Relaxed structures from a DFT study of CH2C(CH2)N adsorbed on Ni/Si-terminated NiSi(111)

They can include metastable forms and reference structures, such as a clean host or a free molecule. Learned potentials proposed many of the starting structures, and made any amorphous part.

A slab (C3H4NNi42Si48), relaxed in rev-vdW-DF2 with the first 51 atoms held:
98
Lattice="12.2077 0 0 -3.6401 9.4845 0 0 0 25" pbc="T T F"
Si 10.925 0.632 6
Si 5.643 3.794 6
Si 0.36 6.955 6
Ni 10.224 2.833 6.214
Ni 4.942 5.995 6.214
Ni -0.341 9.156 6.214
Si 5.426 0.475 6.349
Si 0.144 3.637 6.349
Si 7.069 6.798 6.349
Si 1.746 1.488 6.425
Si 8.671 4.65 6.425
Si 3.389 7.811 6.425
Ni 3.874 2.291 6.56
Ni -1.409 5.453 6.56
Ni 5.516 8.614 6.56
Si 8.455 1.331 6.774
Si 3.172 4.492 6.774
Si -2.11 7.654 6.774
Ni 6.365 2.25 7.511
Ni 1.083 5.412 7.511
Ni 8.008 8.573 7.511
Ni -0.119 1.743 7.78
Ni 6.806 4.905 7.78
Ni 1.523 8.066 7.78
Si 9.998 2.662 8.517
Si 4.716 5.824 8.517
Si -0.567 8.985 8.517
Ni 2.372 1.702 8.731
Ni 9.297 4.863 8.731
Ni 4.015 8.025 8.731
Si 6.102 0.357 8.942
Si 4.499 2.505 8.866
Si 0.82 3.518 8.942
Si -0.783 5.667 8.866
Si 7.745 6.68 8.942
Si 6.142 8.828 8.866
Ni 8.229 1.16 9.077
Ni 2.947 4.321 9.077
Ni -2.336 7.483 9.077
Si 0.603 0.2 9.291
Si 7.528 3.361 9.291
Si 2.246 6.522 9.291
Ni 10.721 1.119 10.028
Ni 5.438 4.28 10.028
Ni 0.156 7.441 10.028
Ni 4.236 0.612 10.296
Ni -1.046 3.773 10.296
Ni 5.879 6.934 10.296
Si 2.147 1.531 11.033
Si 9.072 4.692 11.033
Si 3.789 7.854 11.033
Ni 8.367 6.888 11.238
Ni 6.705 0.563 11.265
Ni 1.399 3.725 11.275
Si 8.856 1.324 11.412
Si 5.174 2.387 11.447
Si 3.565 4.508 11.388
Si -0.101 5.553 11.441
Si -1.704 7.662 11.414
Si 6.813 8.697 11.452
Ni 0.395 0.019 11.631
Ni 7.313 3.157 11.574
Ni 2.036 6.325 11.56
Si -0.315 2.203 11.815
Si 6.622 5.381 11.781
Si 1.327 8.537 11.769
Ni 4.501 6.291 12.542
Ni 9.775 3.103 12.553
Ni -0.801 9.439 12.562
Ni 3.267 2.627 12.749
Ni -1.964 5.747 12.825
Ni 4.926 8.918 12.84
Si 8.195 6.527 13.625
Si 6.519 0.286 13.664
Ni 5.727 2.496 13.672
Ni 0.506 5.759 13.686
Ni 7.346 8.761 13.66
Si 7.861 3.189 13.924
Si 4.287 4.363 13.938
Si 2.641 6.529 13.892
Ni -0.606 1.812 14.028
Si -0.855 4.026 13.958
Ni 6.445 4.996 13.979
Si -1.028 7.503 14.03
Ni 1.137 8.232 13.953
Si -2.707 9.224 14.029
Si 9.445 1.185 14.055
Si 4.078 0.999 14.231
Si 1.876 3.986 14.171
Si 5.825 7.199 14.266
N 0.92 1.16 15.063
C 1.875 1.771 15.725
C 3.175 1.108 15.98
C 1.73 3.212 15.979
H 3.045 0.06 16.288
H 0.721 3.459 16.339
H 2.498 3.628 16.644
H 3.8 1.643 16.708

A slab (C3H4NNi42Si48), relaxed in rev-vdW-DF2 with the first 51 atoms held:
98
Lattice="12.2077 0 0 -3.6401 9.4845 0 0 0 25" pbc="T T F"
Si 10.925 0.632 6
Si 5.643 3.794 6
Si 0.36 6.955 6
Ni 10.224 2.833 6.214
Ni 4.942 5.995 6.214
Ni -0.341 9.156 6.214
Si 5.426 0.475 6.349
Si 0.144 3.637 6.349
Si 7.069 6.798 6.349
Si 1.746 1.488 6.425
Si 8.671 4.65 6.425
Si 3.389 7.811 6.425
Ni 3.874 2.291 6.56
Ni -1.409 5.453 6.56
Ni 5.516 8.614 6.56
Si 8.455 1.331 6.774
Si 3.172 4.492 6.774
Si -2.11 7.654 6.774
Ni 6.365 2.25 7.511
Ni 1.083 5.412 7.511
Ni 8.008 8.573 7.511
Ni -0.119 1.743 7.78
Ni 6.806 4.905 7.78
Ni 1.523 8.066 7.78
Si 9.998 2.662 8.517
Si 4.716 5.824 8.517
Si -0.567 8.985 8.517
Ni 2.372 1.702 8.731
Ni 9.297 4.863 8.731
Ni 4.015 8.025 8.731
Si 6.102 0.357 8.942
Si 4.499 2.505 8.866
Si 0.82 3.518 8.942
Si -0.783 5.667 8.866
Si 7.745 6.68 8.942
Si 6.142 8.828 8.866
Ni 8.229 1.16 9.077
Ni 2.947 4.321 9.077
Ni -2.336 7.483 9.077
Si 0.603 0.2 9.291
Si 7.528 3.361 9.291
Si 2.246 6.522 9.291
Ni 10.721 1.119 10.028
Ni 5.438 4.28 10.028
Ni 0.156 7.441 10.028
Ni 4.236 0.612 10.296
Ni -1.046 3.773 10.296
Ni 5.879 6.934 10.296
Si 2.147 1.531 11.033
Si 9.072 4.692 11.033
Si 3.789 7.854 11.033
Ni 8.367 6.894 11.237
Ni 6.709 0.557 11.273
Ni 1.418 3.724 11.347
Si 8.859 1.329 11.421
Si 5.222 2.386 11.396
Si 3.581 4.532 11.378
Si -0.099 5.552 11.437
Si -1.706 7.704 11.406
Si 6.815 8.694 11.474
Ni 0.391 0.034 11.625
Ni 7.334 3.174 11.574
Ni 2.033 6.333 11.568
Si -0.335 2.215 11.818
Si 6.608 5.389 11.788
Si 1.296 8.541 11.798
Ni 9.775 3.124 12.533
Ni 4.477 6.299 12.585
Ni 3.348 2.59 12.663
Ni -0.863 9.461 12.667
Ni -1.987 5.736 12.773
Ni 4.923 8.939 12.86
Ni 5.758 2.506 13.618
Si 8.202 6.603 13.616
Si 6.501 0.268 13.67
Ni 0.511 5.691 13.698
Ni 7.321 8.825 13.703
Si 7.875 3.18 13.933
Si 1.725 3.759 13.902
Si 4.25 4.332 13.949
Si 2.608 6.59 13.89
Ni -0.524 1.906 14.033
Ni 6.442 5.015 13.983
Si -1.044 7.458 13.959
Ni 1.079 8.252 13.995
Si 9.518 1.232 14.073
Si -1.022 4.105 14.06
Si -2.76 9.115 14.207
Si 4.108 1.052 14.255
Si 5.822 7.221 14.282
N 1.165 2.439 14.966
C 1.84 1.58 15.707
C 1.177 0.309 16.028
C 3.292 1.659 15.96
H 3.666 2.686 16.076
H 0.166 0.447 16.436
H -1.868 9.118 16.655
H 3.607 1.038 16.808
